Relaxed structures: F-43m InP(110) on I4/mmm Ba2HfS4(001)

5 cells of InP(110) on 5 of Ba2HfS4(001), with [1-12] along [1-10]; the film is strained by +4.0% and −5.0% in the plane and +0.1% along its normal. The learned potential PET-MAD placed the film on the substrate, for up to three pairs of terminations. DFT then relaxed up to 6 Å on each side of the interface, with the rest of the substrate held and the rest of the film rigid, and the same atoms of each slab alone.

The interface (30 Ba, 15 Hf, 55 In, 55 P and 60 S atoms), relaxed in r2SCAN+rVV10:
215
Lattice="4.9221 4.9221 0 -14.7663 9.8442 0 0 0 57.6" pbc="T T F"
S -4.925 4.919 6.556
S -0.003 4.919 6.556
S 4.919 4.919 6.556
S -9.847 9.841 6.556
S -4.925 9.841 6.556
Ba -2.458 2.459 6.975
Ba -7.38 7.381 6.975
Ba -2.458 7.381 6.975
Ba -12.302 12.303 6.975
Ba -7.38 12.303 6.975
S 0.004 2.459 9.116
Hf -4.921 4.92 9.075
S -2.46 4.919 9.115
Hf 0.001 4.92 9.075
S 2.462 4.919 9.115
S -9.84 7.381 9.116
S -4.918 7.381 9.116
S 0.004 7.381 9.116
S -12.304 9.841 9.115
Hf -9.843 9.842 9.075
S -7.382 9.841 9.115
Hf -4.921 9.842 9.075
S -2.46 9.841 9.115
S -9.84 12.303 9.116
Hf -9.843 14.764 9.075
Ba -2.461 2.461 11.35
Ba 2.461 2.461 11.35
Ba -7.383 7.383 11.35
Ba -2.461 7.383 11.35
Ba -7.383 12.305 11.35
S 0 0 11.668
S -4.922 4.922 11.668
S 0 4.922 11.668
S -9.844 9.844 11.668
S -4.922 9.844 11.668
S -2.461 2.461 14.424
S 2.461 2.461 14.424
S -7.383 7.383 14.424
S -2.461 7.383 14.424
S -7.383 12.305 14.424
Ba 0 0 14.743
Ba -4.922 4.922 14.743
Ba 0 4.922 14.743
Ba -9.844 9.844 14.743
Ba -4.922 9.844 14.743
Hf -2.461 2.461 16.98
S 0 2.461 16.98
Hf 2.461 2.461 16.98
S -7.383 4.922 16.98
S -2.461 4.922 16.98
S 2.461 4.922 16.98
S -9.844 7.383 16.98
Hf -7.383 7.383 16.98
S -4.922 7.383 16.98
Hf -2.461 7.383 16.98
S 0 7.383 16.98
S -12.305 9.844 16.98
S -7.383 9.844 16.98
S -9.844 12.305 16.98
Hf -7.383 12.305 16.98
Ba 0 0 19.218
Ba -4.922 4.922 19.218
Ba 0 4.922 19.218
Ba -9.844 9.844 19.218
Ba -4.922 9.844 19.218
S -2.461 2.461 19.537
S 2.461 2.461 19.537
S -7.383 7.383 19.537
S -2.461 7.383 19.537
S -7.383 12.305 19.537
S 0 0 22.293
S -4.922 4.922 22.293
S 0 4.922 22.293
S -9.844 9.844 22.293
S -4.922 9.844 22.293
Ba -2.461 2.461 22.611
Ba 2.461 2.461 22.611
Ba -7.383 7.383 22.611
Ba -2.461 7.383 22.611
Ba -7.383 12.305 22.611
S -4.886 7.388 24.661
S -2.419 4.879 24.797
Hf -4.88 4.972 24.805
Hf 0.005 4.962 24.826
S -9.825 7.341 24.777
S 0.002 7.427 24.823
S -7.393 9.825 24.812
Hf -4.913 9.827 24.832
S -7.345 4.944 24.868
S 2.452 4.917 24.863
Hf 4.893 4.909 24.87
S -12.346 9.769 24.922
Hf -9.853 9.791 24.907
S 0.066 2.478 25.011
S -9.847 12.288 24.961
Ba -7.306 7.357 26.983
Ba -2.48 2.536 27.084
Ba -2.433 7.594 27.094
Ba -7.272 12.024 27.126
Ba -12.193 12.071 27.153
S -4.711 5.253 27.332
S -4.943 9.597 27.286
S -9.879 9.552 27.378
S -0.056 5.422 27.471
S 4.663 5.031 27.601
P -9.431 12.081 29.848
P -6.891 4.973 29.88
P 1.493 3.182 29.956
P -2.626 3.955 29.963
In 3.813 4.255 30.045
In -0.303 4.929 30.015
P -5.779 11.102 30.016
In -4.488 5.614 30.113
In -8.405 6.783 30.675
In -7.29 12.917 30.781
P -0.182 6.635 31.994
P -4.204 7.498 31.958
In -9.645 10.745 32.013
P -1.058 0.854 32.092
In 1.192 1.982 32.13
In -2.795 2.736 32.141
In -1.907 8.541 32.071
In -5.756 9.547 32.064
P -8.094 8.688 32.224
P -11.953 9.846 32.35
P -2.638 4.223 34.212
In 3.676 4.28 34.163
P -6.595 5.136 34.157
In -0.343 5.264 34.161
In -4.299 6.187 34.179
P -5.572 11.051 34.171
P -9.481 12.113 34.191
P 1.344 3.332 34.263
In -8.198 7.14 34.276
In -12.086 8.148 34.275
P -1.143 0.786 36.286
In 1.157 1.783 36.286
In -2.781 2.767 36.286
P -0.158 6.692 36.286
P -4.096 7.677 36.286
P -8.034 8.661 36.286
In -1.796 8.674 36.286
P -11.971 9.646 36.286
In -5.734 9.658 36.286
In -9.672 10.642 36.286
P 1.319 3.247 38.368
P -2.619 4.231 38.368
In 3.618 4.244 38.368
P -6.557 5.216 38.368
In -0.32 5.228 38.368
In -4.257 6.213 38.368
In -8.195 7.197 38.368
In -12.133 8.181 38.368
P -5.573 11.122 38.368
P -9.51 12.107 38.368
P -1.143 0.786 40.451
In 1.157 1.783 40.451
In -2.781 2.767 40.451
P -0.158 6.692 40.451
P -4.096 7.677 40.451
P -8.034 8.661 40.451
In -1.796 8.674 40.451
P -11.971 9.646 40.451
In -5.734 9.658 40.451
In -9.672 10.642 40.451
P 1.319 3.247 42.533
P -2.619 4.231 42.533
In 3.618 4.244 42.533
P -6.557 5.216 42.533
In -0.32 5.228 42.533
In -4.257 6.213 42.533
In -8.195 7.197 42.533
In -12.133 8.181 42.533
P -5.573 11.122 42.533
P -9.51 12.107 42.533
P -1.143 0.786 44.616
In 1.157 1.783 44.615
In -2.781 2.767 44.615
P -0.158 6.692 44.616
P -4.096 7.677 44.616
P -8.034 8.661 44.616
In -1.796 8.674 44.615
P -11.971 9.646 44.616
In -5.734 9.658 44.615
In -9.672 10.642 44.615
P 1.322 3.214 46.721
P -2.615 4.199 46.721
In 3.629 4.219 46.66
P -6.553 5.183 46.721
In -0.309 5.203 46.66
In -4.247 6.188 46.66
In -8.184 7.172 46.66
In -12.122 8.157 46.66
P -5.569 11.089 46.721
P -9.506 12.074 46.721
P -1.142 0.776 48.752
P -0.157 6.682 48.752
P -4.095 7.667 48.752
P -8.033 8.651 48.752
P -11.97 9.635 48.752
In 1.152 1.772 48.858
In -2.785 2.756 48.858
In -1.801 8.663 48.858
In -5.739 9.647 48.858
In -9.677 10.632 48.858
In 3.576 3.819 50.399
In -0.361 4.803 50.399
In -4.299 5.788 50.399
In -8.237 6.772 50.399
In -7.252 12.679 50.399
P 1.306 3.073 51.08
P -2.632 4.058 51.08
P -6.569 5.042 51.08
P -5.585 10.949 51.08
P -9.523 11.933 51.08

The strained slab of F-43m InP(110) alone (55 In and 55 P atoms), relaxed in r2SCAN+rVV10:
110
Lattice="4.9221 4.9221 0 -14.7663 9.8442 0 0 0 34.56" pbc="T T F"
P 1.306 3.061 6.641
P -2.632 4.045 6.641
P -6.57 5.029 6.641
P -5.586 10.936 6.641
P -9.523 11.92 6.641
In 3.576 3.814 7.321
In -0.362 4.799 7.321
In -4.299 5.783 7.322
In -8.237 6.767 7.321
In -7.253 12.674 7.321
In 1.161 1.777 8.859
In -2.777 2.761 8.859
In -1.793 8.667 8.859
In -5.73 9.652 8.859
In -9.668 10.636 8.859
P -1.139 0.775 8.977
P -0.155 6.681 8.977
P -4.092 7.666 8.977
P -8.03 8.65 8.976
P -11.968 9.634 8.977
P 1.328 3.207 11.008
P -2.61 4.192 11.008
P -6.548 5.176 11.008
P -5.563 11.082 11.008
P -9.501 12.067 11.008
In 3.636 4.213 11.064
In -0.302 5.198 11.065
In -4.239 6.182 11.065
In -8.177 7.166 11.064
In -12.115 8.151 11.065
P -1.135 0.778 13.116
In 1.165 1.775 13.116
In -2.773 2.759 13.116
P -0.15 6.684 13.116
P -4.088 7.669 13.116
P -8.026 8.653 13.116
In -1.789 8.666 13.116
P -11.963 9.638 13.116
In -5.726 9.65 13.116
In -9.664 10.634 13.116
P 1.326 3.239 15.198
P -2.611 4.223 15.198
In 3.626 4.236 15.198
P -6.549 5.208 15.198
In -0.312 5.22 15.198
In -4.25 6.205 15.198
In -8.187 7.189 15.198
In -12.125 8.173 15.198
P -5.565 11.114 15.198
P -9.502 12.099 15.198
P -1.135 0.778 17.28
In 1.165 1.775 17.28
In -2.773 2.759 17.28
P -0.15 6.684 17.28
P -4.088 7.669 17.28
P -8.026 8.653 17.28
In -1.789 8.666 17.28
P -11.963 9.638 17.28
In -5.726 9.65 17.28
In -9.664 10.634 17.28
P 1.326 3.239 19.363
P -2.611 4.223 19.363
In 3.626 4.236 19.363
P -6.549 5.208 19.363
In -0.312 5.22 19.363
In -4.25 6.205 19.363
In -8.187 7.189 19.363
In -12.125 8.173 19.363
P -5.565 11.114 19.363
P -9.502 12.099 19.363
P -1.135 0.778 21.445
In 1.165 1.775 21.445
In -2.773 2.759 21.445
P -0.15 6.684 21.445
P -4.088 7.669 21.445
P -8.026 8.653 21.445
In -1.789 8.666 21.445
P -11.963 9.638 21.445
In -5.726 9.65 21.445
In -9.664 10.634 21.445
In 3.637 4.211 23.489
In -0.301 5.195 23.489
In -4.239 6.18 23.489
In -8.176 7.164 23.489
In -12.114 8.149 23.489
P 1.33 3.206 23.55
P -2.608 4.191 23.55
P -6.545 5.175 23.55
P -5.561 11.082 23.55
P -9.499 12.066 23.55
P -1.134 0.768 25.581
P -0.15 6.674 25.581
P -4.087 7.659 25.581
P -8.025 8.643 25.581
P -11.963 9.627 25.581
In 1.16 1.764 25.688
In -2.778 2.748 25.688
In -1.793 8.655 25.688
In -5.731 9.639 25.688
In -9.669 10.624 25.688
In 3.584 3.811 27.228
In -0.354 4.795 27.228
In -4.291 5.78 27.228
In -8.229 6.764 27.228
In -7.245 12.671 27.228
P 1.314 3.065 27.909
P -2.624 4.05 27.909
P -6.562 5.034 27.909
P -5.577 10.941 27.909
P -9.515 11.925 27.909
